Relaxed crystal structures

MnFe2GeN (I4/mcm), relaxed in r2SCAN:
{"group": "I4/mcm", "cell": {"a": 5.319, "c": 8.348}, "sites": [["Mn", "4a", 0, 0, 0.25], ["Fe", "8h", 0.1801, 0.6801, 0], ["Ge", "4b", 0, 0.5, 0.25], ["N", "4c", 0, 0, 0]]}

Mn4FeGe3N8 (P-4), relaxed in r2SCAN:
{"group": "P-4", "cell": {"a": 4.615, "c": 8.678}, "sites": [["Mn", "1a", 0, 0, 0], ["Mn", "1d", 0.5, 0.5, 0.5], ["Mn", "2g", 0, 0.5, 0.2541], ["Fe", "1b", 0, 0, 0.5], ["Ge", "1c", 0.5, 0.5, 0], ["Ge", "2g", 0, 0.5, 0.7502], ["N", "4h", 0.2843, 0.2508, 0.125], ["N", "4h", 0.772, 0.7382, 0.628]]}

Mn10FeGe9N20 (I-4), relaxed in r2SCAN:
{"group": "I-4", "cell": {"a": 10.361, "c": 8.699}, "sites": [["Fe", "2a", 0, 0, 0], ["Mn", "2b", 0, 0, 0.5], ["Mn", "2c", 0, 0.5, 0.25], ["Mn", "8g", 0.2983, 0.0979, 0.0024], ["Mn", "8g", 0.0972, 0.1962, 0.7539], ["Ge", "2d", 0, 0.5, 0.75], ["Ge", "8g", 0.3997, 0.8002, 0.0002], ["Ge", "8g", 0.1016, 0.2016, 0.2526], ["N", "8g", 0.1381, 0.0601, 0.1316], ["N", "8g", 0.535, 0.8572, 0.1256], ["N", "8g", 0.9343, 0.6576, 0.1252], ["N", "8g", 0.3334, 0.4584, 0.1243], ["N", "8g", 0.7371, 0.2566, 0.1218]]}

Mn11Ge9N20 (I-4), relaxed in r2SCAN:
{"group": "I-4", "cell": {"a": 10.33, "c": 8.746}, "sites": [["Mn", "2a", 0, 0, 0], ["Mn", "2b", 0, 0, 0.5], ["Mn", "2c", 0, 0.5, 0.25], ["Mn", "8g", 0.2952, 0.0978, 0.005], ["Mn", "8g", 0.0991, 0.1965, 0.7516], ["Ge", "2d", 0, 0.5, 0.75], ["Ge", "8g", 0.3998, 0.8014, 0.0008], ["Ge", "8g", 0.1005, 0.2021, 0.2538], ["N", "8g", 0.1342, 0.0591, 0.133], ["N", "8g", 0.5361, 0.858, 0.125], ["N", "8g", 0.9354, 0.6581, 0.1248], ["N", "8g", 0.3325, 0.4581, 0.1228], ["N", "8g", 0.7368, 0.2565, 0.1223]]}

Mn10FeGe9N20 (I-4), relaxed in r2SCAN:
{"group": "I-4", "cell": {"a": 4.642, "c": 43.265}, "sites": [["Fe", "2a", 0, 0, 0], ["Mn", "2b", 0, 0, 0.5], ["Mn", "4f", 0, 0.5, 0.9511], ["Mn", "4e", 0, 0, 0.1], ["Mn", "4f", 0, 0.5, 0.1497], ["Mn", "4e", 0, 0, 0.3002], ["Mn", "2d", 0, 0.5, 0.75], ["Ge", "4f", 0, 0.5, 0.0498], ["Ge", "4e", 0, 0, 0.4006], ["Ge", "4f", 0, 0.5, 0.8503], ["Ge", "4e", 0, 0, 0.1999], ["Ge", "2c", 0, 0.5, 0.25], ["N", "8g", 0.228, 0.262, 0.0254], ["N", "8g", 0.2494, 0.7154, 0.0747], ["N", "8g", 0.7094, 0.7487, 0.1247], ["N", "8g", 0.75, 0.2094, 0.1748], ["N", "8g", 0.2096, 0.25, 0.2249]]}

Mn8FeGe7N16 (P-4), relaxed in r2SCAN:
{"group": "P-4", "cell": {"a": 6.543, "c": 8.712}, "sites": [["Fe", "1a", 0, 0, 0], ["Mn", "2g", 0, 0.5, 0.998], ["Mn", "4h", 0.2457, 0.757, 0.246], ["Mn", "1b", 0, 0, 0.5], ["Mn", "1d", 0.5, 0.5, 0.5], ["Ge", "1c", 0.5, 0.5, 0], ["Ge", "4h", 0.2541, 0.2522, 0.2518], ["Ge", "2g", 0, 0.5, 0.4998], ["N", "4h", 0.2399, 0.022, 0.1288], ["N", "4h", 0.7307, 0.5179, 0.125], ["N", "4h", 0.73, 0.0213, 0.6253], ["N", "4h", 0.2318, 0.5142, 0.624]]}

Mn8FeGe7N16 (I-4), relaxed in r2SCAN:
{"group": "I-4", "cell": {"a": 6.541, "c": 17.427}, "sites": [["Fe", "2a", 0, 0, 0], ["Mn", "4f", 0, 0.5, 0.9993], ["Mn", "8g", 0.2442, 0.7578, 0.123], ["Mn", "4e", 0, 0, 0.2471], ["Ge", "2b", 0, 0, 0.5], ["Ge", "8g", 0.2564, 0.2532, 0.1259], ["Ge", "2c", 0, 0.5, 0.25], ["Ge", "2d", 0, 0.5, 0.75], ["N", "8g", 0.2407, 0.0228, 0.0644], ["N", "8g", 0.7304, 0.517, 0.0625], ["N", "8g", 0.7284, 0.0231, 0.813], ["N", "8g", 0.2334, 0.5121, 0.8116]]}

Mn8FeGe7N16 (P-4), relaxed in r2SCAN:
{"group": "P-4", "cell": {"a": 4.638, "c": 17.312}, "sites": [["Fe", "1a", 0, 0, 0], ["Mn", "1c", 0.5, 0.5, 0], ["Mn", "2g", 0, 0.5, 0.8775], ["Mn", "2e", 0, 0, 0.2502], ["Mn", "2g", 0, 0.5, 0.3746], ["Mn", "1d", 0.5, 0.5, 0.5], ["Ge", "2g", 0, 0.5, 0.1245], ["Ge", "2f", 0.5, 0.5, 0.2488], ["Ge", "2g", 0, 0.5, 0.6255], ["Ge", "1b", 0, 0, 0.5], ["N", "4h", 0.228, 0.2621, 0.0636], ["N", "4h", 0.2494, 0.7155, 0.1869], ["N", "4h", 0.7095, 0.7487, 0.312], ["N", "4h", 0.75, 0.2095, 0.4373]]}

Mn8FeGe7N16 (P2), relaxed in r2SCAN:
{"group": "P2", "cell": {"a": 6.56, "b": 8.658, "c": 6.549, "beta": 89.89}, "sites": [["Mn", "1a", 0, 0, 0], ["Fe", "1c", 0.5, 0.9996, 0], ["Mn", "1b", 0, -0.0037, 0.5], ["Mn", "2e", 0.7543, 0.2482, 0.2497], ["Mn", "2e", 0.7535, 0.752, 0.7569], ["Mn", "1a", 0, 0.4986, 0], ["Mn", "1d", 0.5, 0.4991, 0.5], ["Ge", "1d", 0.5, -0.0022, 0.5], ["Ge", "2e", 0.2477, 0.2485, 0.2537], ["Ge", "2e", 0.7428, 0.7497, 0.2504], ["Ge", "1c", 0.5, 0.4971, 0], ["Ge", "1b", 0, 0.5018, 0.5], ["N", "2e", 0.0194, 0.1258, 0.2448], ["N", "2e", 0.7483, 0.8782, 0.0222], ["N", "2e", 0.5182, 0.1223, 0.7339], ["N", "2e", 0.272, 0.8719, 0.5169], ["N", "2e", 0.0226, 0.6272, 0.7321], ["N", "2e", 0.2691, 0.3725, 0.0212], ["N", "2e", 0.515, 0.6222, 0.2307], ["N", "2e", 0.7689, 0.3764, 0.5168]]}
